Relaxed structures from a DFT study of Y in place of Zr at the 180° domain wall on (100) in polar orthorhombic (Pca21) ZrO2

They can include metastable forms and reference structures, such as a clean host or a free molecule. Learned potentials proposed many of the starting structures, and made any amorphous part.

The defect with the wall at one place (O128YZr63, charge -1), relaxed in r2SCAN+rVV10:
192
Lattice="5.0826 5.0604 0 -5.0826 5.0604 0 0.0006 -0.3005 42.2086" pbc="T T T"
O -1.275 3.909 0.142
O 3.807 3.909 0.142
O -3.855 6.156 0.506
O 1.228 6.155 0.506
Zr -0.189 2.444 1.162
Zr -0.189 7.505 1.162
Zr -2.69 4.8 1.469
Zr 2.393 4.8 1.469
O -1.035 5.902 2.135
O 4.048 5.902 2.135
O 1.117 3.431 2.506
O 1.117 8.491 2.506
O -1.435 3.457 2.766
O -1.435 8.517 2.766
O -3.507 5.832 3.216
O 1.576 5.832 3.216
Zr -0.179 4.805 3.8
Zr -0.179 9.865 3.8
Zr 2.374 2.416 4.107
Zr 2.374 7.477 4.107
O -0.922 1.406 4.707
O -0.922 6.466 4.707
O 1.11 3.781 5.155
O 1.11 8.841 5.155
O -1.43 3.786 5.392
O 3.652 3.786 5.392
O -3.445 6.462 5.872
O 1.637 6.462 5.872
Zr -0.173 2.413 6.439
Zr -0.173 7.473 6.439
Zr -2.711 4.779 6.75
Zr 2.372 4.778 6.75
O -0.894 5.78 7.316
O 4.188 5.78 7.316
O 1.117 3.401 7.8
O 1.118 8.461 7.8
O -1.426 3.401 8.025
O -1.426 8.461 8.025
O -3.439 5.774 8.509
O 1.644 5.774 8.509
Zr -0.164 4.758 9.078
Zr -0.164 9.819 9.078
Zr 2.374 2.398 9.39
Zr 2.374 7.458 9.39
O -0.905 1.374 9.953
O -0.905 6.435 9.953
O 1.114 3.754 10.434
O 1.114 8.815 10.433
O -1.423 3.747 10.672
O 3.659 3.747 10.672
O -3.456 6.426 11.118
O 1.627 6.426 11.118
Zr -0.165 2.366 11.722
Zr -0.165 7.426 11.722
Zr -2.716 4.757 12.028
Zr 2.367 4.756 12.028
O -0.958 5.779 12.617
O 4.124 5.779 12.617
O 1.119 3.387 13.056
O 1.12 8.447 13.055
O -1.417 3.369 13.322
O -1.417 8.429 13.322
O -3.572 5.824 13.689
O 1.511 5.824 13.689
Zr -0.133 4.717 14.367
Zr -0.133 9.777 14.367
Zr 2.373 2.35 14.662
Zr 2.373 7.41 14.661
O -1.312 6.048 15.331
O 3.771 6.048 15.33
O -3.815 3.787 15.681
O 1.268 3.788 15.682
O -1.256 3.573 15.948
O -1.256 8.633 15.947
O 1.316 1.305 16.278
O 1.317 6.365 16.279
Zr -2.36 5.008 16.998
Zr 2.724 5.008 16.998
Zr 0.152 2.642 17.293
Zr 0.152 7.701 17.293
O -1.505 1.545 17.919
O -1.505 6.605 17.92
O -3.651 3.995 18.305
O 1.432 3.996 18.31
O -1.103 3.973 18.572
O 3.979 3.973 18.568
O 0.971 1.58 18.995
O 0.97 6.639 18.996
Zr -2.352 2.608 19.63
Zr 2.732 2.609 19.63
Zr -4.904 4.997 19.938
Zr 0.179 4.995 19.941
O -1.621 5.989 20.494
O 3.458 5.987 20.491
O -3.646 3.611 20.951
O 1.437 3.608 20.963
O -1.098 3.609 21.192
O -1.099 8.667 21.184
O 0.908 0.933 21.665
O 0.912 5.987 21.668
Zr -2.365 4.959 22.267
Zr 2.723 4.959 22.265
Zr 0.172 2.604 22.592
Zr 0.171 7.658 22.583
O -1.648 1.599 23.096
O -1.65 6.654 23.106
O -3.656 3.967 23.586
O 1.435 3.974 23.622
O -1.115 3.965 23.825
O 3.976 3.973 23.799
O 0.893 1.583 24.318
O 0.871 6.653 24.329
Zr -2.377 2.602 24.897
Zr 2.731 2.592 24.902
Zr 0.18 4.933 25.247
Zr -4.929 4.964 25.216
O 3.427 5.987 25.739
O -1.632 5.974 25.783
O -3.627 3.624 26.207
O 1.415 3.482 26.266
O -1.158 8.694 26.394
O -1.109 3.576 26.475
O 0.929 5.822 26.945
O 0.821 0.843 27.013
Zr -2.407 4.912 27.55
Zr 2.698 4.923 27.527
Y 0.136 7.614 27.84
Zr 0.155 2.566 27.866
O -1.71 1.587 28.39
O -1.827 6.61 28.44
O 1.42 3.92 28.919
O -3.622 4.004 29.006
O -1.104 3.939 29.12
O 3.921 3.966 29.166
O 0.775 1.6 29.693
O 0.908 6.581 29.718
Zr -2.379 2.556 30.173
Zr 2.677 2.551 30.171
Zr -4.926 4.901 30.501
Zr 0.164 4.911 30.501
O -1.678 5.908 31.072
O 3.4 5.919 31.091
O -3.658 3.519 31.603
O 1.423 3.539 31.583
O -1.118 3.528 31.782
O -1.117 8.589 31.785
O 0.876 0.835 32.308
O 0.852 5.878 32.337
Zr -2.377 4.896 32.809
Zr 2.702 4.902 32.81
Zr 0.164 2.538 33.132
Zr 0.166 7.599 33.136
O -1.66 1.528 33.721
O -1.667 6.588 33.716
O -3.649 3.898 34.224
O 1.433 3.89 34.219
O -1.112 3.901 34.423
O 3.969 3.901 34.425
O 0.878 1.526 34.935
O 0.882 6.59 34.942
Zr -2.369 2.519 35.455
Zr 2.711 2.516 35.452
Zr -4.904 4.878 35.769
Zr 0.18 4.879 35.767
O -1.641 5.89 36.363
O 3.441 5.892 36.365
O -3.644 3.51 36.849
O 1.438 3.51 36.845
O -1.103 3.508 37.072
O -1.104 8.568 37.073
O 0.919 0.821 37.54
O 0.917 5.879 37.542
Zr -2.366 4.88 38.097
Zr 2.716 4.88 38.096
Zr 0.187 2.494 38.406
Zr 0.187 7.554 38.406
O -1.57 1.462 39.026
O -1.571 6.522 39.026
O -3.638 3.837 39.469
O 1.444 3.836 39.468
O -1.108 3.868 39.724
O 3.974 3.867 39.724
O 1.037 1.399 40.113
O 1.037 6.459 40.114
Zr -2.382 2.493 40.737
Zr 2.701 2.493 40.737
Zr -4.886 4.848 41.043
Zr 0.197 4.849 41.043
O -1.227 1.134 41.74
O -1.227 6.194 41.74
O 1.281 3.386 42.09
O 1.281 8.446 42.09

The defect with the wall at one place (O128YZr63, charge -1), relaxed in r2SCAN+rVV10:
192
Lattice="5.0826 5.0604 0 -5.0826 5.0604 0 0.0006 -0.3005 42.2086" pbc="T T T"
O -1.285 3.889 0.116
O 3.797 3.89 0.115
O -3.855 6.161 0.442
O 1.229 6.161 0.441
Zr -0.179 2.457 1.168
Zr -0.178 7.517 1.168
Zr -2.689 4.825 1.461
Zr 2.393 4.825 1.461
O -1.029 5.917 2.085
O 4.051 5.919 2.087
O 1.115 3.469 2.475
O 1.116 8.529 2.475
O -1.432 3.492 2.738
O -1.432 8.552 2.735
O -3.505 5.886 3.161
O 1.577 5.884 3.163
Zr -0.184 4.856 3.8
Zr 4.9 4.854 3.799
Zr 2.37 2.47 4.106
Zr 2.373 7.528 4.109
O -0.906 1.476 4.66
O -0.91 6.54 4.653
O 1.113 3.857 5.128
O 1.114 8.917 5.125
O -1.434 3.849 5.358
O 3.648 3.858 5.352
O -3.442 6.537 5.831
O 1.646 6.537 5.835
Zr -0.167 2.503 6.439
Zr -0.169 7.564 6.434
Zr -2.701 4.867 6.755
Zr 2.378 4.861 6.756
O -0.863 5.848 7.24
O 4.197 5.865 7.27
O 1.119 3.496 7.78
O 1.119 8.557 7.778
O -1.422 3.505 7.99
O -1.424 8.545 7.97
O -3.408 5.89 8.473
O 1.672 5.878 8.492
Zr -0.165 4.878 9.069
Zr 4.925 4.868 9.068
Zr 2.379 2.52 9.397
Zr 2.405 7.576 9.399
O -0.779 1.564 9.88
O -0.911 6.546 9.855
O -3.921 3.932 10.402
O 1.104 3.903 10.448
O 3.622 3.971 10.564
O -1.421 3.886 10.651
O 1.824 6.573 11.129
O -3.373 6.613 11.181
Zr -0.155 2.531 11.703
Y -0.138 7.581 11.73
Zr -2.698 4.888 12.046
Zr 2.406 4.877 12.021
O -0.82 0.807 12.557
O -0.927 5.787 12.624
O 1.107 3.54 13.099
O 1.156 8.658 13.179
O -1.418 3.448 13.302
O 3.624 3.589 13.36
O -3.422 5.949 13.837
O 1.638 5.937 13.792
Zr -0.182 4.899 14.323
Zr 4.927 4.929 14.354
Zr 2.376 2.57 14.675
Zr 2.351 7.62 14.67
O -0.883 1.556 15.246
O -0.862 6.627 15.234
O -3.979 3.941 15.779
O 1.111 3.933 15.752
O -1.44 3.944 15.939
O 3.652 3.938 15.974
O 1.663 1.573 16.488
O 1.663 6.627 16.477
Zr -0.175 2.571 16.975
Zr -0.174 7.625 16.984
Zr -2.721 4.924 17.309
Zr 2.366 4.923 17.307
O -0.883 0.878 17.884
O -0.886 5.932 17.88
O 1.096 3.568 18.39
O 1.097 8.625 18.398
O -1.441 3.561 18.584
O 3.642 3.564 18.596
O -3.422 5.933 19.115
O 1.658 5.936 19.112
Zr -0.181 4.947 19.619
Zr 4.901 4.949 19.622
Zr -2.726 2.586 19.943
Zr 2.357 2.584 19.944
O -0.891 1.587 20.521
O -0.891 6.646 20.519
O -3.985 3.963 21.023
O 1.098 3.962 21.02
O -1.444 3.966 21.225
O 3.639 3.966 21.229
O 1.642 1.599 21.737
O 1.642 6.658 21.735
Zr -0.181 2.603 22.262
Zr -0.18 7.662 22.262
Zr -2.729 4.959 22.578
Zr 2.354 4.96 22.578
O -0.918 0.925 23.166
O -0.917 5.985 23.165
O 1.092 3.608 23.647
O 1.092 8.668 23.648
O -1.444 3.609 23.877
O 3.639 3.609 23.878
O -3.469 5.988 24.339
O 1.613 5.989 24.339
Zr -0.185 4.995 24.907
Zr 4.897 4.995 24.907
Zr -2.739 2.607 25.215
Zr 2.344 2.607 25.215
O -0.98 1.579 25.835
O -0.979 6.64 25.835
O -3.986 3.973 26.265
O 1.096 3.973 26.265
O -1.44 3.993 26.528
O 3.643 3.993 26.529
O 1.494 1.542 26.909
O 1.494 6.602 26.909
Zr -0.159 2.641 27.553
Zr -0.159 7.701 27.553
Zr -2.732 5.008 27.846
Zr 2.35 5.009 27.846
O -1.327 1.306 28.552
O -1.328 6.366 28.552
O 1.245 3.574 28.886
O 1.245 8.634 28.886
O -1.279 3.787 29.156
O 3.804 3.787 29.156
O -3.782 6.051 29.497
O 1.301 6.051 29.497
Zr -2.385 2.352 30.185
Zr -2.384 7.412 30.185
Zr -4.959 4.721 30.476
Zr 0.124 4.72 30.476
O -1.519 5.828 31.144
O 3.564 5.829 31.144
O 1.405 3.371 31.51
O 1.405 8.432 31.51
O -1.131 3.393 31.784
O -1.131 8.454 31.784
O 0.955 0.726 32.206
O 0.955 5.786 32.206
Zr -2.378 4.759 32.818
Zr 2.704 4.759 32.818
Zr 0.154 2.365 33.12
Zr 0.154 7.426 33.12
O -1.629 6.421 33.72
O 3.454 6.421 33.72
O -3.673 3.748 34.157
O 1.41 3.748 34.157
O -1.128 3.75 34.41
O 3.955 3.75 34.41
O 0.909 1.368 34.865
O 0.909 6.428 34.865
Zr -2.387 2.4 35.46
Zr -2.387 7.461 35.459
Zr -4.928 4.762 35.763
Zr 0.155 4.762 35.763
O -1.633 5.793 36.339
O 3.45 5.793 36.339
O -3.669 3.409 36.801
O 1.414 3.409 36.801
O -1.13 3.416 37.054
O -1.13 8.476 37.054
O 0.916 0.742 37.484
O 0.916 5.802 37.484
Zr -2.385 4.797 38.103
Zr 2.698 4.797 38.102
Zr 0.166 2.403 38.405
Zr 0.167 7.463 38.405
O -1.583 1.377 38.998
O -1.583 6.438 38.998
O -3.668 3.77 39.427
O 1.415 3.77 39.427
O -1.131 3.79 39.702
O 3.952 3.79 39.701
O 1.031 1.332 40.059
O 1.031 6.392 40.058
Zr -2.413 2.442 40.747
Zr 2.67 2.442 40.747
Zr -4.918 4.811 41.038
Zr 0.165 4.811 41.038
O -1.227 1.115 41.708
O -1.227 6.176 41.707
O 1.273 3.377 42.056
O 1.273 8.437 42.056

The defect with the wall at one place (O128YZr63, charge -1), relaxed in r2SCAN+rVV10:
192
Lattice="5.0826 5.0604 0 -5.0826 5.0604 0 0.0006 -0.3005 42.2086" pbc="T T T"
O -1.273 3.908 0.134
O 3.81 3.908 0.134
O -3.852 6.157 0.492
O 1.231 6.157 0.492
Zr -0.188 2.444 1.163
Zr -0.188 7.504 1.163
Zr -2.69 4.8 1.469
Zr 2.392 4.8 1.469
O -1.034 5.9 2.121
O 4.049 5.901 2.121
O 1.117 3.429 2.498
O 1.117 8.489 2.498
O -1.434 3.457 2.757
O -1.434 8.518 2.757
O -3.508 5.832 3.202
O 1.575 5.832 3.202
Zr -0.179 4.803 3.801
Zr -0.179 9.863 3.801
Zr 2.373 2.415 4.107
Zr 2.374 7.475 4.107
O -0.921 1.407 4.693
O -0.921 6.467 4.693
O 1.11 3.782 5.146
O 1.11 8.842 5.146
O -1.431 3.783 5.382
O 3.652 3.784 5.382
O -3.446 6.46 5.858
O 1.636 6.46 5.857
Zr -0.174 2.412 6.439
Zr -0.174 7.473 6.438
Zr -2.711 4.778 6.75
Zr 2.372 4.778 6.75
O -0.894 5.778 7.302
O 4.188 5.778 7.301
O 1.117 3.398 7.79
O 1.118 8.459 7.789
O -1.427 3.402 8.014
O -1.427 8.462 8.014
O -3.44 5.775 8.494
O 1.643 5.774 8.494
Zr -0.165 4.757 9.077
Zr -0.164 9.817 9.077
Zr 2.373 2.397 9.389
Zr 2.374 7.456 9.389
O -0.904 1.375 9.938
O -0.906 6.434 9.938
O 1.113 3.755 10.424
O 1.114 8.815 10.422
O -1.424 3.744 10.662
O 3.659 3.745 10.66
O -3.457 6.424 11.102
O 1.625 6.422 11.101
Zr -0.165 2.365 11.722
Zr -0.166 7.425 11.721
Zr -2.716 4.757 12.027
Zr 2.365 4.755 12.028
O -0.959 5.776 12.602
O 4.122 5.777 12.6
O 1.118 3.385 13.048
O 1.119 8.445 13.041
O -1.418 3.369 13.313
O -1.42 8.427 13.309
O -3.576 5.826 13.672
O 1.505 5.826 13.672
Zr -0.134 4.715 14.369
Zr -0.134 9.772 14.363
Zr 2.367 2.349 14.663
Zr 2.371 7.407 14.659
O -1.318 6.045 15.318
O 3.764 6.04 15.314
O -3.818 3.786 15.662
O 1.265 3.789 15.678
O -1.257 3.569 15.943
O -1.261 8.626 15.932
O 1.309 1.306 16.266
O 1.314 6.362 16.263
Zr -2.367 5.005 16.998
Zr 2.723 5.004 16.995
Zr 0.151 2.641 17.303
Zr 0.147 7.692 17.289
O -1.503 1.54 17.908
O -1.512 6.598 17.917
O -3.664 3.992 18.274
O 1.428 4.001 18.312
O 3.976 3.98 18.542
O -1.117 3.971 18.572
O 0.98 1.574 18.989
O 0.958 6.64 18.991
Zr -2.371 2.622 19.625
Zr 2.742 2.615 19.63
Zr -4.93 5.012 19.929
Zr 0.18 4.978 19.962
O -1.586 6.033 20.547
O 3.476 6.046 20.504
O -3.631 3.667 20.908
O 1.407 3.525 20.967
O -1.16 8.738 21.129
O -1.111 3.622 21.215
O 0.967 5.885 21.636
O 0.853 0.895 21.719
Zr -2.408 4.946 22.28
Zr 2.702 4.958 22.255
Zr 0.15 2.597 22.588
Y 0.131 7.644 22.561
O -1.695 1.611 23.131
O -1.811 6.632 23.183
O 1.415 3.949 23.634
O -3.628 4.03 23.726
O -1.107 3.967 23.855
O 3.918 3.995 23.897
O 0.783 1.625 24.415
O 0.913 6.606 24.437
Zr -2.381 2.586 24.902
Zr 2.676 2.581 24.9
Zr -4.929 4.933 25.228
Zr 0.16 4.943 25.229
O -1.678 5.941 25.805
O 3.4 5.951 25.821
O -3.662 3.552 26.33
O 1.418 3.573 26.31
O -1.121 3.559 26.511
O -1.121 8.62 26.512
O 0.87 0.866 27.039
O 0.849 5.912 27.067
Zr -2.381 4.927 27.538
Zr 2.699 4.933 27.538
Zr 0.159 2.571 27.862
Zr 0.161 7.633 27.865
O -1.671 1.564 28.445
O -1.678 6.625 28.441
O -3.652 3.93 28.957
O 1.429 3.923 28.952
O -1.114 3.936 29.145
O 3.967 3.936 29.146
O 0.861 1.562 29.675
O 0.864 6.626 29.682
Zr 2.707 2.548 30.176
Zr -2.374 2.551 30.179
Zr -4.913 4.909 30.502
Zr 0.17 4.91 30.5
O -1.672 5.904 31.074
O 3.41 5.905 31.075
O -3.651 3.533 31.588
O 1.431 3.534 31.585
O -1.108 3.527 31.779
O -1.109 8.587 31.779
O 0.875 0.833 32.305
O 0.874 5.892 32.307
Zr -2.371 4.896 32.815
Zr 2.711 4.896 32.815
Zr 0.173 2.538 33.138
Zr 0.173 7.598 33.138
O -1.656 1.527 33.709
O -1.656 6.588 33.709
O -3.644 3.896 34.216
O 1.438 3.896 34.215
O -1.107 3.899 34.419
O 3.975 3.898 34.419
O 0.887 1.526 34.927
O 0.888 6.586 34.927
Zr -2.365 2.517 35.457
Zr 2.718 2.517 35.457
Zr -4.899 4.879 35.772
Zr 0.183 4.879 35.772
O -1.636 5.89 36.354
O 3.446 5.89 36.354
O -3.641 3.507 36.84
O 1.442 3.507 36.84
O -1.1 3.509 37.066
O -1.1 8.57 37.066
O 0.924 0.821 37.53
O 0.924 5.881 37.53
Zr -2.364 4.878 38.1
Zr 2.719 4.878 38.1
Zr 0.19 2.491 38.408
Zr 0.19 7.552 38.408
O -1.567 1.462 39.014
O -1.568 6.522 39.014
O -3.637 3.837 39.461
O 1.446 3.837 39.461
O -1.106 3.866 39.717
O 3.977 3.866 39.717
O 1.041 1.396 40.1
O 1.041 6.457 40.1
Zr -2.381 2.493 40.739
Zr 2.702 2.494 40.739
Zr -4.884 4.849 41.045
Zr 0.199 4.849 41.045
O -1.223 1.135 41.727
O -1.223 6.195 41.727
O 1.283 3.385 42.082
O 1.283 8.446 42.082

The defect with the wall at one place (O128YZr63, charge -1), relaxed in r2SCAN+rVV10:
192
Lattice="5.0826 5.0604 0 -5.0826 5.0604 0 0.0006 -0.3005 42.2086" pbc="T T T"
O -1.278 3.901 0.135
O 3.804 3.901 0.135
O -3.855 6.165 0.478
O 1.228 6.165 0.478
Zr -0.173 2.466 1.167
Zr -0.173 7.526 1.167
Zr -2.68 4.833 1.461
Zr 2.402 4.833 1.461
O -1.031 5.936 2.12
O 4.051 5.936 2.12
O 1.12 3.483 2.495
O 1.12 8.544 2.495
O -1.426 3.503 2.759
O -1.426 8.563 2.759
O -3.502 5.896 3.192
O 1.58 5.896 3.192
Zr -0.179 4.871 3.798
Zr 4.904 4.871 3.798
Zr 2.373 2.482 4.106
Zr 2.374 7.542 4.106
O -0.912 1.486 4.689
O -0.912 6.546 4.689
O 1.116 3.866 5.144
O 1.116 8.927 5.144
O -1.431 3.87 5.378
O 3.652 3.871 5.378
O -3.444 6.553 5.86
O 1.639 6.552 5.86
Zr -0.169 2.517 6.436
Zr -0.169 7.578 6.435
Zr -2.705 4.875 6.75
Zr 2.377 4.875 6.75
O -0.888 5.885 7.294
O 4.194 5.885 7.294
O 1.115 3.515 7.793
O 1.115 8.575 7.793
O -1.425 3.518 8.007
O -1.425 8.578 8.007
O -3.423 5.894 8.501
O 1.66 5.894 8.501
Zr -0.168 4.897 9.071
Zr 4.915 4.896 9.071
Zr 2.374 2.529 9.39
Zr 2.374 7.589 9.391
O -0.879 1.535 9.921
O -0.881 6.595 9.921
O -3.965 3.914 10.427
O 1.117 3.914 10.428
O -1.427 3.907 10.642
O 3.656 3.907 10.64
O -3.43 6.601 11.13
O 1.652 6.599 11.129
Zr -0.163 2.555 11.713
Zr -0.163 7.616 11.712
Zr -2.707 4.913 12.027
Zr 2.374 4.911 12.026
O -0.899 0.871 12.562
O -0.896 5.931 12.562
O 1.114 3.552 13.06
O 1.114 8.613 13.055
O -1.423 3.566 13.291
O 3.657 3.562 13.287
O -3.452 5.945 13.737
O 1.63 5.944 13.734
Zr -0.164 4.945 14.356
Zr 4.916 4.944 14.355
Zr 2.364 2.555 14.667
Zr 2.368 7.614 14.664
O -0.95 1.54 15.227
O -0.958 6.593 15.228
O -3.962 3.93 15.671
O 1.118 3.93 15.682
O -1.419 3.944 15.946
O 3.662 3.944 15.932
O 1.511 1.49 16.318
O 1.515 6.549 16.301
Zr -0.136 2.604 17.005
Zr -0.133 7.661 16.992
Zr -2.71 4.964 17.303
Zr 2.368 4.963 17.302
O -1.297 1.258 17.948
O -1.302 6.325 17.955
O 1.266 3.514 18.313
O 1.255 8.582 18.284
O -1.268 3.742 18.583
O 3.824 3.752 18.55
O -3.727 5.989 18.931
O 1.325 5.994 18.893
Zr -2.376 2.311 19.635
Zr -2.332 7.37 19.635
Zr 0.134 9.751 19.918
Zr 0.166 4.644 19.953
O -1.448 5.819 20.613
O 3.618 5.838 20.566
O 1.394 3.213 20.941
O 1.447 8.42 20.894
O -1.166 8.473 21.143
O -1.114 3.361 21.234
O 1.052 5.637 21.565
O -4.166 5.683 21.694
Zr -2.401 4.681 22.283
Zr 2.72 4.699 22.26
Y 0.126 7.338 22.543
Zr 0.153 2.301 22.576
O -1.789 6.346 23.215
O 3.417 6.39 23.158
O 1.416 3.682 23.605
O -3.629 3.757 23.71
O -1.1 3.698 23.864
O -1.156 8.786 23.901
O 0.804 1.363 24.404
O 0.938 6.335 24.414
Zr -2.381 2.347 24.905
Zr -2.407 7.401 24.9
Zr 0.154 4.697 25.223
Zr 0.153 9.746 25.222
O -1.662 5.716 25.814
O 3.418 5.723 25.825
O 1.418 3.353 26.301
O 1.421 8.39 26.324
O -1.126 3.336 26.517
O -1.125 8.397 26.517
O -4.208 5.715 27.033
O 0.853 5.702 27.058
Zr -2.379 4.723 27.54
Zr 2.701 4.729 27.537
Zr 0.16 2.357 27.86
Zr 0.16 7.42 27.865
O -1.679 6.425 28.447
O 3.409 6.425 28.449
O 1.423 3.73 28.946
O -3.659 3.738 28.953
O -1.116 3.745 29.145
O 3.965 3.746 29.146
O 0.863 1.377 29.674
O 0.867 6.44 29.68
Zr -2.38 2.379 30.179
Zr -2.382 7.437 30.176
Zr -4.921 4.731 30.5
Zr 0.163 4.732 30.498
O -1.67 5.741 31.074
O 3.412 5.742 31.076
O 1.428 3.378 31.583
O 1.429 8.438 31.587
O -1.116 3.371 31.781
O -1.117 8.431 31.781
O 0.869 0.685 32.303
O 0.867 5.744 32.305
Zr -2.375 4.758 32.815
Zr 2.707 4.758 32.815
Zr 0.169 2.394 33.137
Zr 0.169 7.454 33.137
O -1.666 6.457 33.711
O 3.417 6.457 33.711
O -3.655 3.772 34.213
O 1.427 3.772 34.212
O -1.113 3.776 34.418
O 3.969 3.776 34.418
O 0.884 1.408 34.926
O 0.884 6.468 34.927
Zr -2.376 2.413 35.456
Zr -2.376 7.473 35.456
Zr -4.911 4.769 35.772
Zr 0.172 4.769 35.772
O -1.64 5.795 36.355
O 3.443 5.795 36.355
O -3.649 3.417 36.839
O 1.434 3.418 36.839
O -1.113 3.42 37.068
O -1.113 8.48 37.068
O 0.912 0.739 37.529
O 0.912 5.799 37.529
Zr -2.371 4.806 38.1
Zr 2.712 4.806 38.1
Zr 0.182 2.417 38.408
Zr 0.182 7.478 38.408
O -1.579 1.392 39.024
O -1.579 6.452 39.024
O -3.653 3.785 39.456
O 1.43 3.785 39.456
O -1.117 3.805 39.718
O 3.966 3.805 39.718
O 1.032 1.354 40.099
O 1.032 6.415 40.099
Zr -2.398 2.454 40.745
Zr 2.684 2.454 40.745
Zr -4.907 4.821 41.039
Zr 0.175 4.821 41.039
O -1.227 1.121 41.74
O -1.227 6.181 41.74
O 1.281 3.386 42.079
O 1.281 8.447 42.079

The defect with the wall at one place (O128YZr63, charge -1), relaxed in r2SCAN+rVV10:
192
Lattice="5.0826 5.0604 0 -5.0826 5.0604 0 0.0006 -0.3005 42.2086" pbc="T T T"
O -1.282 3.903 0.133
O 3.8 3.903 0.133
O -3.858 6.156 0.488
O 1.224 6.156 0.488
Zr -0.19 2.447 1.164
Zr -0.19 7.507 1.164
Zr -2.692 4.806 1.467
Zr 2.391 4.806 1.467
O -1.033 5.903 2.121
O 4.049 5.903 2.121
O 1.117 3.436 2.496
O 1.117 8.496 2.496
O -1.433 3.463 2.756
O -1.433 8.523 2.756
O -3.503 5.841 3.203
O 1.579 5.841 3.203
Zr -0.176 4.811 3.801
Zr -0.176 9.871 3.801
Zr 2.38 2.424 4.109
Zr 2.38 7.484 4.109
O -0.908 1.421 4.692
O -0.909 6.481 4.692
O 1.119 3.794 5.148
O 1.119 8.855 5.148
O -1.423 3.798 5.379
O 3.66 3.798 5.379
O -3.429 6.476 5.865
O 1.653 6.476 5.865
Zr -0.162 2.43 6.439
Zr -0.162 7.49 6.439
Zr -2.695 4.792 6.754
Zr 2.387 4.791 6.754
O -0.868 5.787 7.297
O 4.214 5.787 7.296
O 1.131 3.414 7.797
O 1.131 8.474 7.797
O -1.413 3.416 8.007
O -1.413 8.476 8.007
O -3.404 5.786 8.511
O 1.679 5.786 8.511
Zr -0.147 4.776 9.075
Zr -0.147 9.837 9.075
Zr 2.398 2.417 9.396
Zr 2.398 7.477 9.396
O -0.852 1.417 9.921
O -0.853 6.477 9.921
O 1.138 3.786 10.436
O 1.139 8.847 10.436
O -1.401 3.78 10.641
O 3.681 3.781 10.639
O -3.389 6.469 11.144
O 1.693 6.469 11.143
Zr -0.138 2.409 11.714
Zr -0.138 7.47 11.714
Zr -2.677 4.772 12.035
Zr 2.405 4.771 12.035
O -0.845 5.767 12.557
O 4.237 5.767 12.557
O 1.149 3.388 13.067
O 1.15 8.448 13.067
O -1.391 3.4 13.281
O -1.393 8.457 13.277
O -3.393 5.766 13.769
O 1.689 5.766 13.767
Zr -0.125 4.753 14.356
Zr -0.126 9.813 14.356
Zr 2.412 2.39 14.672
Zr 2.415 7.453 14.675
O -0.854 1.379 15.206
O -0.863 6.432 15.207
O 1.157 3.758 15.694
O 1.161 8.825 15.693
O -1.379 3.746 15.94
O 3.706 3.748 15.92
O -3.408 6.431 16.385
O 1.665 6.423 16.365
Zr -0.118 2.38 17.014
Zr -0.119 7.44 16.997
Zr -2.664 4.761 17.32
Zr 2.41 4.752 17.298
O -0.911 5.804 17.902
O 4.165 5.794 17.884
O 1.165 3.394 18.315
O 1.168 8.445 18.305
O -1.36 3.407 18.607
O -1.375 8.433 18.57
O 1.588 5.813 18.923
O -3.521 5.817 18.958
Zr -0.076 4.775 19.685
Zr -0.111 9.79 19.652
Zr 2.402 2.348 19.933
Zr 2.432 7.405 19.933
O -1.161 1.095 20.641
O -1.243 6.11 20.671
O 1.21 3.691 20.937
O -3.804 3.761 20.909
O 3.743 3.659 21.149
O -1.276 3.607 21.246
O 1.372 6.242 21.41
O 1.348 1.267 21.566
Zr -2.439 4.93 22.314
Zr 2.643 4.953 22.284
Zr 0.07 2.533 22.515
Y 0.052 7.578 22.5
O -1.581 1.483 23.217
O -1.644 6.464 23.332
O 1.372 3.883 23.552
O -3.668 3.965 23.671
O -1.131 3.867 23.887
O 3.886 3.92 23.91
O 0.849 1.525 24.324
O 0.993 6.488 24.321
Zr -2.407 2.534 24.903
Zr 2.646 2.528 24.89
Zr -4.963 4.901 25.2
Zr 0.107 4.925 25.199
O 3.425 5.936 25.843
O -1.663 5.93 25.857
O -3.708 3.526 26.29
O 1.367 3.558 26.261
O -1.167 3.531 26.523
O -1.166 8.589 26.518
O 0.869 0.856 27
O 0.853 5.912 27.017
Zr -2.416 4.896 27.54
Zr 2.663 4.902 27.527
Zr 0.118 2.533 27.843
Zr 0.118 7.597 27.851
O -1.69 1.52 28.448
O -1.691 6.578 28.455
O -3.698 3.889 28.937
O 1.386 3.884 28.924
O -1.155 3.899 29.147
O 3.925 3.902 29.146
O 0.838 1.519 29.655
O 0.843 6.58 29.66
Zr -2.411 2.515 30.173
Zr 2.67 2.516 30.17
Zr -4.951 4.878 30.492
Zr 0.132 4.879 30.491
O -1.698 5.88 31.073
O 3.384 5.88 31.073
O -3.688 3.508 31.574
O 1.394 3.51 31.57
O -1.145 3.5 31.778
O -1.146 8.56 31.777
O 0.847 0.811 32.293
O 0.845 5.87 32.295
Zr -2.405 4.872 32.81
Zr 2.677 4.872 32.81
Zr 0.14 2.512 33.131
Zr 0.14 7.572 33.131
O -1.685 1.501 33.705
O -1.685 6.561 33.706
O -3.677 3.871 34.207
O 1.406 3.87 34.206
O -1.138 3.875 34.416
O 3.944 3.875 34.417
O 0.86 1.501 34.919
O 0.861 6.561 34.92
Zr -2.394 2.496 35.453
Zr 2.688 2.495 35.453
Zr -4.928 4.857 35.768
Zr 0.155 4.857 35.768
O -1.66 5.872 36.351
O 3.422 5.872 36.351
O -3.667 3.49 36.834
O 1.416 3.491 36.834
O -1.126 3.491 37.065
O -1.126 8.552 37.066
O 0.9 0.805 37.525
O 0.9 5.865 37.525
Zr -2.386 4.864 38.098
Zr 2.696 4.864 38.098
Zr 0.168 2.477 38.406
Zr 0.169 7.537 38.406
O -1.586 1.445 39.014
O -1.587 6.506 39.014
O -3.656 3.823 39.457
O 1.426 3.823 39.457
O -1.125 3.852 39.717
O 3.958 3.852 39.717
O 1.025 1.385 40.097
O 1.025 6.445 40.097
Zr -2.398 2.481 40.74
Zr 2.685 2.481 40.74
Zr -4.901 4.84 41.043
Zr 0.182 4.84 41.043
O -1.234 1.13 41.73
O -1.234 6.19 41.73
O 1.274 3.384 42.08
O 1.274 8.444 42.08
